Relaxed point defects in LaSr2Ta3O11 (Imm2)

Each is one defect in a periodic cell, named by the atoms that it adds and removes. Nearby atoms may have rearranged, and its site needn't be the most stable one. Unless it was free, the lattice is the bulk crystal's, which may come from another functional.

O in place of one Sr atom (La4O45Sr7Ta12, charge -3, atomic moments summing to 0.9 μB), loosely relaxed in r2SCAN:
68
Lattice="-7.9745 5.6492 0 7.9745 5.6492 0 1.9936 2.8246 -10.5629" pbc="T T T"
Ta 5.953 5.734 -10.519
Sr -3.991 8.496 -10.492
Sr 8.013 8.532 -10.512
O 0.013 11.091 -10.534
Ta 5.932 11.268 -10.512
O 4 11.55 -10.514
Sr -0.119 8.533 -10.44
O 2.139 4.265 -9.206
O -2.122 9.842 -9.193
O 2.059 9.846 -9.199
O 5.971 9.876 -9.169
O 1.872 12.792 -9.238
O 6.219 7.012 -9.093
O -1.811 7.055 -9.131
O 1.776 6.937 -9.02
O -3.962 8.27 -7.852
Ta 2.001 2.874 -7.764
O 4.018 8.241 -7.775
Ta 2.05 8.428 -7.78
O -0.004 8.663 -7.795
O 7.995 8.716 -7.821
Ta -1.984 8.497 -7.67
Ta 5.964 8.496 -7.692
Sr 0.034 5.624 -6.552
O 2.143 4.21 -6.35
Sr 0.039 11.234 -6.396
O -2.092 4.18 -6.343
Sr -4.011 5.766 -6.341
Sr 4.023 5.792 -6.335
O -6.051 7.218 -6.336
O -1.929 7.16 -6.261
O 1.938 7.199 -6.274
O 6.124 7.194 -6.256
O -2.059 9.812 -6.295
O 2.088 9.81 -6.345
O -0.029 4.41 -4.411
La 1.984 3.015 -4.309
La 1.981 8.544 -4.322
La -1.932 8.36 -4.224
La 6.079 8.494 -4.211
O -0.061 9.925 -4.178
O 4.135 4.259 -4.092
O -4.051 7.049 -4.114
O 0.084 7.028 -4.072
O 3.931 7.048 -4.133
O 8.118 7.072 -4.085
O 4.064 9.898 -4.106
O 2.024 5.341 -2.815
Ta -3.992 5.641 -2.768
Ta 0.043 5.551 -2.76
Ta 3.972 5.668 -2.765
Ta -0.009 11.306 -2.771
O -5.967 5.412 -2.696
O -1.964 5.723 -2.717
O 6.007 5.917 -2.746
O -0.153 3.426 -2.169
O 0.142 7.192 -1.49
O 3.912 7.078 -1.355
O -0.199 9.892 -1.366
O 4.263 4.298 -1.3
O -4.057 7.027 -1.306
O 0.143 1.178 -1.172
O -3.871 4.332 -1.245
O -0.019 4.865 -0.804
O -1.958 2.707 -0.07
Ta 0.009 2.929 -0.111
O 2.012 2.945 -0.063
Ta 0.003 8.402 -0.038

O in place of one Sr atom (La4O45Sr7Ta12, charge -5, atomic moments summing to 0.8 μB), loosely relaxed in r2SCAN:
68
Lattice="-7.9745 5.6492 0 7.9745 5.6492 0 1.9936 2.8246 -10.5629" pbc="T T T"
Ta 5.946 5.732 -10.52
Sr -4 8.521 -10.513
Sr 8.001 8.585 -10.504
O 0.005 11.06 -10.533
Ta 5.938 11.283 -10.507
O 3.985 11.557 -10.504
Sr -0.078 8.539 -10.431
O 2.134 4.244 -9.251
O -2.141 9.861 -9.178
O 2.07 9.864 -9.177
O 1.839 12.785 -9.225
O 6.243 7.043 -9.104
O -1.792 7.071 -9.124
O 5.949 9.888 -9.141
O 1.732 6.938 -9.011
O -3.957 8.27 -7.878
Ta 2.007 2.902 -7.81
O 4.018 8.227 -7.771
Ta 2.054 8.408 -7.797
O -0.005 8.689 -7.787
O 8.004 8.746 -7.806
Ta -1.982 8.498 -7.678
Ta 5.974 8.497 -7.703
Sr 0.036 5.62 -6.494
O 2.17 4.22 -6.37
O -6.03 7.223 -6.363
Sr 0.053 11.222 -6.376
O -2.08 4.171 -6.322
Sr -4.013 5.732 -6.329
Sr 4.051 5.791 -6.3
O -1.94 7.146 -6.263
O 1.946 7.184 -6.276
O 6.136 7.168 -6.268
O -2.051 9.799 -6.279
O 2.083 9.787 -6.32
La 2.006 2.994 -4.358
O 0.02 4.38 -4.407
La 1.97 8.493 -4.307
O 8.159 7.001 -4.158
La -1.914 8.274 -4.19
La 6.1 8.458 -4.185
O 4.147 4.233 -4.08
O -4.059 7.028 -4.142
O 0.09 6.971 -4.081
O 3.912 7.026 -4.134
O -0.078 9.877 -4.142
O 4.074 9.876 -4.089
O 2.024 5.281 -2.776
Ta -4 5.627 -2.751
O 6.016 5.966 -2.753
Ta -0.011 11.309 -2.781
O -5.972 5.375 -2.697
Ta 0.014 5.446 -2.674
Ta 3.955 5.646 -2.735
O -1.971 5.797 -2.694
O -0.429 3.416 -2.27
O 0.123 7.243 -1.524
O 3.895 7.093 -1.363
O 4.312 4.325 -1.288
O -4.094 7.051 -1.334
O -0.21 9.956 -1.317
O 0.205 1.258 -1.249
O -3.858 4.357 -1.234
O 0.098 4.965 -0.709
Ta -0.017 3.034 -0.255
O -1.961 2.729 -0.059
O 2.013 2.981 -0.093
Ta 0.005 8.406 -0.045

O in place of one La atom (La3O45Sr8Ta12, charge -1), loosely relaxed in r2SCAN:
68
Lattice="-7.9745 5.6492 0 7.9745 5.6492 0 1.9936 2.8246 -10.5629" pbc="T T T"
O 0.021 5.464 -10.539
Ta 2.011 5.622 -10.519
Sr -3.968 8.473 -10.525
Sr 4.013 8.452 -10.495
Sr 7.951 8.518 -10.511
O 0.014 11.086 -10.501
Ta -1.985 11.3 -10.547
Ta 1.982 11.311 -10.492
O 1.875 12.835 -9.376
O -1.859 7.107 -9.269
O 2.166 4.195 -9.249
O 1.896 7.098 -9.211
O 6.118 7.095 -9.207
O -2.137 9.855 -9.222
O 2.181 9.897 -9.203
O 5.8 9.89 -9.151
O -3.967 8.225 -7.877
O 0.015 8.688 -7.924
O 7.958 8.684 -7.858
O 3.982 8.284 -7.832
Ta -1.995 8.44 -7.741
Ta 1.988 8.446 -7.691
Ta 5.983 8.501 -7.662
Ta 2.01 2.825 -7.633
O -6.086 6.976 -6.583
O 2.099 4.222 -6.452
Sr -0.033 11.213 -6.541
Sr 0.042 5.476 -6.362
Sr -4.009 5.742 -6.395
O -1.864 7.107 -6.379
O -2.069 9.76 -6.378
O -2.069 4.132 -6.258
Sr 3.979 5.696 -6.334
O 6.026 7.149 -6.28
O 1.883 7.158 -6.319
O 2.036 9.787 -6.324
La -2.036 8.399 -4.361
La 1.919 8.58 -4.293
O -0.104 10.065 -4.264
O 4.236 4.351 -4.177
O 0.046 6.934 -4.159
O -3.898 6.963 -4.214
La 5.807 8.407 -4.209
O 3.941 9.869 -4.167
O 0.088 1.642 -4.131
O 0.02 4.008 -4.106
O 3.819 7.074 -4.127
O 0.919 2.839 -3.871
Ta -4.029 5.683 -2.872
O -1.962 5.597 -2.806
Ta 3.957 5.59 -2.841
O 6.001 6.042 -2.803
Ta -0.027 11.288 -2.752
O -6.005 5.416 -2.717
Ta 0.024 5.652 -2.716
O 2 5.539 -2.645
O -0.253 9.881 -1.472
O -3.832 4.212 -1.376
O 0.16 1.335 -1.318
O -0.095 4.275 -1.294
O 4.222 4.263 -1.346
O 3.918 6.948 -1.25
O -4.028 6.952 -1.319
O 0.043 6.988 -1.34
O 1.973 8.657 -0.101
O 2.031 3.004 -0.017
Sr -2.021 5.62 -0.004
Ta 3.987 8.465 -0.032

O in place of one La atom (La3O45Sr8Ta12, charge -3), loosely relaxed in r2SCAN:
68
Lattice="-7.9745 5.6492 0 7.9745 5.6492 0 1.9936 2.8246 -10.5629" pbc="T T T"
Ta 5.971 5.667 -10.56
Ta 1.991 11.352 -10.551
O 0.034 5.45 -10.541
Ta 2.017 5.625 -10.523
O 4.017 5.935 -10.536
Sr -3.981 8.47 -10.501
O 0.001 11.102 -10.548
O 1.865 12.919 -9.369
O 1.859 7.218 -9.281
O 5.837 9.806 -9.296
O -1.798 7.043 -9.162
O 6.226 7.024 -9.152
O -2.123 9.839 -9.228
O 2.238 4.372 -9.08
O 2.131 10.044 -9.088
O 3.98 8.318 -7.936
O 0.021 8.719 -7.9
O 7.973 8.729 -7.859
O -3.95 8.254 -7.838
Ta -1.989 8.434 -7.706
Ta 2.008 8.463 -7.711
Ta 5.974 8.508 -7.749
Ta 1.994 2.851 -7.614
Sr -0.021 11.214 -6.976
O 1.891 12.606 -6.631
O -2.103 4.141 -6.372
Sr -4.017 5.75 -6.39
O 1.931 7.14 -6.372
O 5.988 7.126 -6.417
O -2.005 9.776 -6.365
O 2.08 4.152 -6.31
Sr 0.042 5.492 -6.311
Sr 3.98 5.626 -6.323
O -1.859 7.112 -6.324
O 2.061 9.774 -6.28
O 7.882 6.61 -4.645
La -1.969 8.346 -4.264
La 6.045 8.283 -4.311
O -0.353 4.399 -4.179
O -3.978 6.966 -4.249
O 3.893 7.036 -4.203
La 1.987 8.616 -4.237
O 4.294 4.335 -4.124
O 0.147 7.051 -4.118
O -0.092 9.786 -4.06
O 4.152 9.865 -4.049
O 0.359 1.881 -3.56
Ta 3.958 5.633 -2.856
Ta -3.991 5.727 -2.87
Ta -0.002 5.618 -2.825
Ta 0.011 11.311 -2.842
O -5.968 5.331 -2.738
O 2.006 5.535 -2.692
O 6.024 6.039 -2.69
O -1.993 6.044 -2.63
O -0.141 4.258 -1.352
O 3.86 7.114 -1.381
O -0.209 9.902 -1.413
O -3.783 4.359 -1.255
O 4.169 4.375 -1.267
O -4.185 7.061 -1.333
O 0.154 6.998 -1.23
O 0.184 1.241 -1.121
Ta -3.968 2.858 -0.041
Sr -1.976 5.684 0
Sr 1.975 5.694 -0.013
Sr 5.995 5.694 -0.009
O 2.012 8.724 -0.018

O in place of one La atom (La3O45Sr8Ta12, charge -2, atomic moments summing to 0.9 μB), loosely relaxed in r2SCAN:
68
Lattice="-7.9745 5.6492 0 7.9745 5.6492 0 1.9936 2.8246 -10.5629" pbc="T T T"
Ta 5.97 5.667 -10.556
O 4.025 5.922 -10.561
O 0.031 5.472 -10.488
Ta 2.011 5.621 -10.514
Sr -3.983 8.468 -10.462
Sr 7.979 8.533 -10.541
O 0.007 11.083 -10.495
Ta 1.99 11.312 -10.507
O 1.868 12.906 -9.372
O 1.895 7.235 -9.307
O 5.808 9.808 -9.273
O -1.864 7.067 -9.198
O -2.128 9.86 -9.199
O 2.25 4.379 -9.053
O 6.23 7.024 -9.132
O 2.161 10.042 -9.056
O 3.989 8.263 -7.892
O 0.019 8.659 -7.935
O 7.967 8.776 -7.868
O -3.968 8.248 -7.808
Ta -2 8.421 -7.701
Ta 2.001 8.43 -7.699
Ta 5.97 8.517 -7.728
Ta 1.986 2.874 -7.591
Sr -0.057 11.213 -7.197
O 1.811 12.599 -6.636
O -2.145 4.157 -6.359
Sr -4.066 5.77 -6.383
O 1.918 7.113 -6.369
O -1.981 9.776 -6.376
O 2.089 4.14 -6.274
Sr 0.032 5.477 -6.315
Sr 4 5.637 -6.333
O -1.874 7.104 -6.319
O 6.072 7.148 -6.349
O 2.022 9.766 -6.296
O 8.2 6.84 -4.635
La -1.99 8.346 -4.287
La 5.947 8.384 -4.319
La 1.97 8.614 -4.279
O -0.327 4.374 -4.18
O -4.023 6.989 -4.225
O 3.87 7.056 -4.198
O 4.297 4.35 -4.134
O 0.132 7.061 -4.096
O -0.109 9.843 -4.105
O 4.109 9.892 -4.089
O 0.496 1.886 -3.517
Ta 3.948 5.641 -2.866
Ta -3.996 5.739 -2.865
Ta -0.003 5.606 -2.825
O 6.084 6.107 -2.836
Ta 0.014 11.222 -2.785
O 2.012 5.541 -2.679
O -2.004 6.006 -2.665
O 1.997 10.967 -2.711
O -0.152 4.226 -1.374
O 3.925 7.069 -1.359
O -0.256 9.885 -1.431
O -3.776 4.31 -1.297
O 4.22 4.354 -1.29
O -4.161 7.027 -1.306
O 0.122 6.97 -1.208
O 0.141 1.222 -1.095
O 1.998 8.7 -0.075
Ta -3.976 2.853 -0.047
Sr -1.993 5.651 -0.013
Sr 1.978 5.683 0

O in place of one Ta atom (La4O45Sr8Ta11, charge +1), loosely relaxed in r2SCAN:
68
Lattice="-7.9745 5.6492 0 7.9745 5.6492 0 1.9936 2.8246 -10.5629" pbc="T T T"
Ta 5.915 5.601 -10.512
Sr -3.835 8.52 -10.546
O 0.253 5.631 -10.376
Sr 0.031 8.399 -10.449
O 1.975 3.108 -9.57
O -1.966 7.136 -9.25
O 5.977 7.164 -9.25
O 1.995 7.447 -9.228
O 6.213 9.978 -9.183
O 2.076 12.937 -9.239
O -1.806 9.924 -9.101
O 1.9 10.239 -9.053
O 4.045 8.735 -7.892
O 8.032 8.491 -7.779
O -3.983 8.709 -7.809
Ta -1.96 8.492 -7.661
O 0.008 8.451 -7.719
Ta 2.045 8.508 -7.714
Ta 5.997 8.525 -7.711
Ta 2.012 2.88 -7.512
Sr 0.031 11.264 -6.562
Sr -0.013 5.743 -6.508
Sr -3.985 5.537 -6.366
Sr 4.063 5.576 -6.375
O 2.133 7.147 -6.384
O 5.978 7.15 -6.387
O -1.928 4.149 -6.281
O 1.96 4.245 -6.255
O -5.925 7.141 -6.281
O -2.075 7.122 -6.328
O -1.928 9.767 -6.228
O 1.984 9.816 -6.192
La 2.088 8.389 -4.369
O 0.058 7.019 -4.256
La -2.029 8.369 -4.286
La 5.992 8.404 -4.312
O -0.008 4.193 -4.164
O 3.968 4.186 -4.181
O 4.043 6.975 -4.162
O 7.995 6.975 -4.173
La 1.985 2.776 -4.132
O -4.053 7.042 -4.146
O 0.065 9.786 -4.132
O 4.007 9.882 -4.101
Ta -0.018 5.624 -2.929
O -1.983 5.862 -2.933
Ta 0.007 11.148 -2.925
O 6.005 5.473 -2.794
O 1.98 5.572 -2.777
Ta 3.975 5.561 -2.836
Ta -3.947 5.662 -2.807
O -5.99 5.799 -2.633
O -0.972 1.827 -1.641
O -3.755 4.208 -1.354
O 3.944 4.234 -1.374
O -0.24 4.422 -1.374
O 0.06 7.01 -1.324
O 4.017 6.973 -1.316
O -3.842 6.903 -1.243
O 0.086 10.121 -1.248
O -0.67 2.66 -0.614
O -1.939 8.615 -0.156
Ta -0.074 8.442 -0.089
O 2.102 2.644 -0.044
Sr 1.83 5.246 -0.049
Sr 5.797 5.57 -0.045
Ta 3.847 8.443 -0.021
O 2.007 8.535 -0.049

O in place of one Ta atom (La4O45Sr8Ta11, charge -1), loosely relaxed in r2SCAN:
68
Lattice="-7.9745 5.6492 0 7.9745 5.6492 0 1.9936 2.8246 -10.5629" pbc="T T T"
Ta 1.966 5.651 -10.539
Sr -4.15 8.509 -10.273
Sr 8.01 8.53 -10.319
O 1.903 7.32 -9.539
O 1.893 12.778 -9.509
O -2.098 9.756 -9.319
O 5.832 9.768 -9.343
O 2.197 9.984 -9.154
O 2.142 4.572 -9.067
O -1.745 6.925 -9.096
O 6.111 6.967 -9.135
O 3.946 8.135 -7.957
O 0.05 8.735 -7.965
O -3.802 8.034 -7.843
Ta 2.018 8.542 -7.798
O 7.808 8.762 -7.843
Ta -1.956 8.423 -7.684
Ta 5.967 8.474 -7.701
O 2.038 2.804 -6.788
Sr 0.004 5.435 -6.738
Sr 3.981 5.769 -6.597
Sr -0.021 11.258 -6.595
O 1.846 7.109 -6.466
O -2.228 4.193 -6.36
Sr -3.963 5.895 -6.449
O -2.092 9.847 -6.386
O 2.13 9.834 -6.397
O 6.052 7.175 -6.289
O -1.723 7.189 -6.247
O 2.132 3.871 -6.028
O -6.119 7.379 -6.009
O 0.108 4.364 -4.397
La 1.943 8.423 -4.396
O 0.085 10.06 -4.387
O 4.022 7.019 -4.295
La -1.998 8.632 -4.288
La 5.997 8.62 -4.305
O -3.938 7.03 -4.204
O 3.872 4.198 -4.082
O 3.862 9.846 -4.063
O -0.072 7.198 -3.964
O 7.93 7.195 -3.947
La 1.907 2.884 -3.416
O 5.978 5.477 -2.864
Ta -0.039 5.643 -2.858
Ta 3.998 5.718 -2.874
O -2.001 5.393 -2.797
Ta -4.026 5.669 -2.836
O 2.009 5.743 -2.801
Ta -0.018 11.256 -2.827
O -5.992 5.848 -2.746
O 0.236 3.913 -1.779
O 0.056 9.59 -1.703
O 4.075 7.143 -1.481
O -3.903 7.169 -1.507
O 3.958 4.399 -1.276
O -0.057 1.069 -1.156
O -4.068 4.466 -1.184
O -0.054 6.655 -1.199
O 2.025 2.837 -0.155
O -1.985 2.817 -0.127
O -1.988 8.346 -0.07
O 2.015 8.495 -0.112
Ta 3.983 2.833 -0.005
Sr -2.091 5.685 -0.003
Sr 1.992 5.655 -0.038
Ta -0.02 8.492 -0.043
Ta 3.954 8.498 -0.03

O in place of one Ta atom (La4O45Sr8Ta11, charge -3), loosely relaxed in r2SCAN:
68
Lattice="-7.9745 5.6492 0 7.9745 5.6492 0 1.9936 2.8246 -10.5629" pbc="T T T"
O 0.022 5.951 -10.559
Ta -1.955 5.636 -10.523
Ta 2.039 5.677 -10.54
Sr -3.952 8.527 -10.479
Sr 0.03 8.456 -10.473
Ta 2.067 11.285 -10.524
O 3.966 5.404 -10.396
O 4.003 10.937 -10.415
O 5.868 7.342 -9.47
O 1.782 4.132 -9.242
O -2.143 7.285 -9.248
O 1.752 9.815 -9.196
O 2.131 6.996 -9.096
O 2.184 12.639 -9.1
O -1.843 10.055 -9.034
O 6.307 10.139 -8.89
O 7.976 8.154 -7.86
O 3.998 8.654 -7.855
O -0.017 8.262 -7.804
Ta 5.987 8.505 -7.788
O -4.03 8.809 -7.826
Ta 1.961 2.845 -7.678
Ta -1.999 8.541 -7.689
Ta 2.008 8.506 -7.714
Sr 3.945 5.613 -6.809
Sr -0.122 5.795 -6.576
O 5.921 7.14 -6.456
O 1.769 4.189 -6.385
O -2.191 7.188 -6.386
O 1.948 9.816 -6.367
Sr 0.033 11.408 -6.423
Sr -3.99 5.565 -6.319
O 2.001 7.135 -6.326
O -1.887 9.864 -6.255
O -1.93 4.1 -6.245
O -5.856 7.21 -6.206
O 3.777 4.465 -4.568
O 4.074 6.836 -4.423
La 5.978 8.488 -4.316
O -0.366 7.046 -4.234
O 7.863 7.007 -4.159
La 1.963 8.176 -4.233
La 2.028 2.806 -4.134
O 0.058 4.203 -4.071
La -2.05 8.851 -4.148
O 3.854 9.847 -4.131
O 0.259 9.883 -4.145
O -3.817 7.101 -3.972
O 4.145 5.587 -3.676
Ta -0.087 5.715 -2.876
Ta -3.994 5.599 -2.765
O 1.716 6.232 -2.828
Ta 0.055 11.247 -2.798
O -5.921 6.031 -2.688
O -2.062 5.25 -2.636
O 6.289 5.013 -2.537
O 3.549 3.733 -1.63
O -4.296 4.161 -1.352
O -0.143 1.395 -1.343
O 0.213 4.314 -1.291
O -0.313 7.051 -1.314
O 0.446 9.906 -1.231
O -3.797 6.781 -1.103
O 4.209 6.976 -1.049
Sr 2.23 5.624 -0.493
Sr 6.014 5.665 -0.084
Ta -3.934 8.492 -0.083
O -1.976 8.768 -0.049

O in place of one Ta atom (La4O45Sr8Ta11, charge -5), loosely relaxed in r2SCAN:
68
Lattice="-7.9745 5.6492 0 7.9745 5.6492 0 1.9936 2.8246 -10.5629" pbc="T T T"
O 0.085 11.226 -10.305
O 1.979 9.443 -9.455
O -2.059 7.199 -9.338
O 5.877 7.215 -9.327
O 1.913 3.791 -9.238
O -2.161 9.999 -9.134
O 6.235 10.015 -9.117
O 2.193 12.316 -8.935
O 1.347 6.736 -8.7
O 2.834 6.764 -8.68
Ta 1.992 2.679 -7.753
O 7.96 8.117 -7.794
Ta 2.025 8.442 -7.763
O -3.984 8.468 -7.767
O -0.053 8.648 -7.844
O 4.051 8.867 -7.808
Ta -2.006 8.536 -7.742
Ta 5.995 8.516 -7.747
Sr -0.012 11.342 -6.563
Sr -3.972 5.574 -6.468
Sr 3.893 5.566 -6.464
Sr 0.087 5.714 -6.453
O 1.914 4.043 -6.363
O -1.976 7.148 -6.411
O 5.803 7.157 -6.409
O 1.929 9.791 -6.388
O -1.823 4.151 -6.298
O -2.01 9.823 -6.291
O -5.91 7.034 -6.191
O 2.06 7.199 -6.187
O 7.885 7.012 -4.372
La 2.015 2.688 -4.308
O -0.074 6.983 -4.275
La 1.963 8.428 -4.284
La -1.93 8.508 -4.3
La 5.981 8.54 -4.295
O 3.918 9.904 -4.262
O 3.911 4.238 -4.213
O 0.079 4.153 -4.114
O -3.83 7.044 -4.114
O 4.04 7.076 -4.099
O 0.064 9.807 -4.089
O 5.997 5.656 -2.916
O -5.969 5.963 -2.925
Ta -0.009 11.426 -2.898
O -2.035 5.254 -2.824
Ta -3.989 5.604 -2.818
Ta -0.017 5.588 -2.8
Ta 3.991 5.624 -2.836
O 1.997 5.68 -2.788
O -0.278 7.261 -1.628
O -0.065 1.336 -1.521
O -4.53 4.191 -1.505
O 4.403 4.177 -1.488
O -3.698 6.811 -1.265
O 0.05 4.659 -1.213
O 3.894 6.791 -1.249
O 0.085 10.021 -1.188
O 2.3 2.848 -0.52
O -2.33 2.951 -0.533
Sr -6.154 6.145 -0.078
Sr 6.085 6.094 -0.128
Ta 0.005 8.45 -0.056
Sr -1.897 5.398 -0.001
Sr 1.948 5.432 -0.017
O 1.916 8.067 -0.035
Ta -3.9 8.517 -0.039
Ta 3.883 8.515 -0.04

O in place of one Ta atom (La4O45Sr8Ta11, charge -2, atomic moments summing to 0.9 μB), loosely relaxed in r2SCAN:
68
Lattice="-7.9745 5.6492 0 7.9745 5.6492 0 1.9936 2.8246 -10.5629" pbc="T T T"
Ta -1.959 5.621 -10.547
Ta 2.028 5.66 -10.528
Sr 0.023 8.449 -10.465
Sr -3.973 8.484 -10.499
Ta 2.037 11.288 -10.525
O 3.956 5.371 -10.357
O 3.979 10.984 -10.434
O 5.858 7.31 -9.416
O -2.124 7.28 -9.261
O 1.751 4.157 -9.211
O 1.749 9.827 -9.206
O 2.142 7.007 -9.102
O 2.143 12.668 -9.139
O -1.818 10.054 -8.999
O 6.29 10.119 -8.932
O -4.025 8.745 -7.861
O 3.999 8.723 -7.881
O 0.001 8.246 -7.779
O 7.97 8.168 -7.818
Ta 5.989 8.514 -7.767
Ta 1.963 2.832 -7.67
Ta -1.992 8.508 -7.708
Ta 2.017 8.519 -7.707
Sr 3.975 5.6 -6.998
Sr -0.051 5.787 -6.549
O 1.869 4.182 -6.367
Sr -3.981 5.564 -6.366
O -2.151 7.179 -6.363
O 5.851 7.165 -6.424
O 1.929 9.826 -6.363
Sr -0.017 11.401 -6.444
O 2.105 7.161 -6.301
O -1.896 4.127 -6.243
O -5.875 7.182 -6.22
O -1.947 9.835 -6.246
O 3.82 4.577 -4.5
O 4.153 6.783 -4.313
La 6.053 8.618 -4.265
O -0.287 7.026 -4.243
O 7.867 7.013 -4.166
La 1.962 8.25 -4.216
La -1.978 8.724 -4.199
O 3.872 9.85 -4.157
La 1.993 2.673 -4.109
O 0.126 4.214 -4.066
O 0.251 9.867 -4.15
O -3.824 7.117 -3.978
O 3.999 5.621 -3.615
Ta -3.991 5.594 -2.768
Ta -0.028 5.716 -2.837
O 1.757 6.26 -2.771
Ta 0.003 11.239 -2.804
O 6.204 5.074 -2.669
O -2.043 5.243 -2.702
O -5.925 6.023 -2.745
O 3.529 3.775 -1.577
O -4.297 4.164 -1.382
O -0.142 1.373 -1.339
O 0.223 4.308 -1.287
O -0.341 7.048 -1.324
O 0.376 9.911 -1.275
O -3.806 6.778 -1.113
O 4.173 6.97 -1.072
Sr 2.18 5.627 -0.364
Sr 5.987 5.659 -0.086
Ta -3.949 8.483 -0.074
O -1.998 8.768 -0.065
O -1.975 3.112 -0.026

O in place of one Ta atom (La4O45Sr8Ta11, charge +2, atomic moments summing to 0.8 μB), loosely relaxed in r2SCAN:
68
Lattice="-7.9745 5.6492 0 7.9745 5.6492 0 1.9936 2.8246 -10.5629" pbc="T T T"
Sr -0.011 8.262 -10.508
Sr -3.795 8.601 -10.503
Sr 7.885 8.664 -10.521
Ta 2.046 11.233 -10.38
O 2.049 5.645 -9.62
O -1.969 9.84 -9.263
O 5.733 9.784 -9.337
O 6.188 7.025 -9.223
O -1.937 7.056 -9.213
O 2.166 9.765 -9.19
O 1.713 12.735 -9.168
O 1.445 6.66 -8.918
O 2.652 4.733 -8.83
O 0.027 3.193 -7.938
O 3.949 8.099 -7.939
O -4.054 8.278 -7.861
Ta 5.956 8.493 -7.766
O 0.053 8.567 -7.846
Ta -1.998 8.407 -7.738
Ta 1.95 2.721 -7.561
Ta 2.026 8.442 -7.545
Sr -0.076 11.107 -6.722
Sr 0.016 5.557 -6.478
O -2.126 4.141 -6.422
Sr 3.992 5.681 -6.416
Sr -3.982 5.756 -6.387
O 6.133 7.152 -6.395
O -2.087 9.749 -6.402
O -6.175 7.065 -6.313
O -1.913 7.106 -6.349
O 2.101 9.804 -6.299
O 2.046 4.076 -6.214
O 1.947 7.157 -6.205
O -4.098 7.072 -4.26
O 3.923 7.073 -4.25
La -2.02 8.356 -4.326
La 5.973 8.371 -4.339
O -0.127 9.961 -4.325
O 4.11 9.926 -4.161
La 2.07 3.041 -4.095
O -0.149 4.301 -4.144
O 4.163 4.289 -4.142
O 0.105 7.173 -4.14
La 2.056 8.566 -4.132
O 0.138 1.6 -4.001
Ta 0.015 11.314 -3.05
O 2.016 5.347 -2.907
O -6.022 5.43 -2.899
Ta -3.953 5.684 -2.883
Ta 0.032 5.727 -2.9
Ta 4.041 5.713 -2.859
O -2.001 5.982 -2.793
O 6.001 6.089 -2.823
O 3.54 7.125 -1.504
O -4.185 7.2 -1.51
O 0.336 7.069 -1.365
O -0.398 9.978 -1.369
O 4.268 4.443 -1.302
O -3.984 4.47 -1.325
O -0.049 4.805 -1.144
O 0.049 11.367 -1.019
O 2.212 2.756 -0.458
O -2.242 2.654 -0.296
O -1.896 8.109 -0.189
Sr 2.052 5.462 -0.102
Ta 3.937 8.465 -0.087
O 1.856 8.879 -0.054
Ta -3.778 8.48 -0.032

Sr in place of one O atom (La4O43Sr9Ta12, charge +2), relaxed in r2SCAN:
68
Lattice="-7.9745 5.6492 0 7.9745 5.6492 0 1.9936 2.8246 -10.5629" pbc="T T T"
O 3.989 5.527 -10.526
Sr -0.006 8.505 -10.525
Sr 4.029 8.463 -10.495
Ta 2.016 11.31 -10.502
O 2.019 12.906 -9.355
O 5.949 7.089 -9.282
O -1.944 9.81 -9.252
O 6.024 9.874 -9.264
O -1.868 7.021 -9.243
O 1.959 7.012 -9.12
O 1.998 9.944 -9.088
Sr 0.056 5.529 -8.388
O 8.014 8.506 -8.069
O -3.994 8.51 -7.926
O 0.009 8.47 -7.854
Ta 6.025 8.443 -7.763
O 4.022 8.47 -7.834
Ta 2.021 2.785 -7.747
Ta 2.017 8.441 -7.697
Ta -1.973 8.46 -7.733
O 1.825 4.208 -6.477
Sr -3.925 5.569 -6.464
Sr 3.953 5.656 -6.518
Sr 0.023 11.201 -6.486
O -1.809 4.147 -6.393
O -5.977 7.129 -6.399
O 6.043 7.121 -6.396
O -2.026 9.787 -6.369
O -1.94 7.133 -6.333
O 1.919 7.144 -6.262
O 2.046 9.77 -6.287
Sr -0.012 5.722 -5.669
La 1.963 2.762 -4.312
O 3.894 4.241 -4.278
La 6.005 8.374 -4.338
La -2.032 8.548 -4.302
La 2.046 8.545 -4.267
O -0.008 9.892 -4.293
O 3.985 7.022 -4.209
O 7.989 7.018 -4.161
O -3.987 7.056 -4.223
O 4.107 9.907 -4.219
O -0.013 4.181 -3.896
O -0.013 7.171 -3.871
O -5.968 5.567 -2.857
Ta 3.952 5.597 -2.92
Ta -3.95 5.667 -2.905
Ta 0.016 11.183 -2.903
O 5.967 5.556 -2.833
O 1.987 5.628 -2.726
O -1.992 5.698 -2.677
Ta -0.001 5.68 -2.615
O 3.969 4.213 -1.405
O -4.031 4.274 -1.404
O -4.024 6.988 -1.368
O 3.961 6.954 -1.391
O 0.001 9.837 -1.443
O 0.047 1.221 -1.286
O 0.048 6.989 -1.165
O -0.012 4.43 -1.108
Ta 0.113 2.743 -0.157
O -1.982 2.762 -0.174
Ta 3.957 8.448 -0.172
Sr -5.906 5.595 -0.062
Sr 5.956 5.552 -0.14
Ta -3.94 8.441 -0.027
O -1.982 8.474 -0.006
O 2.005 8.493 -0.003
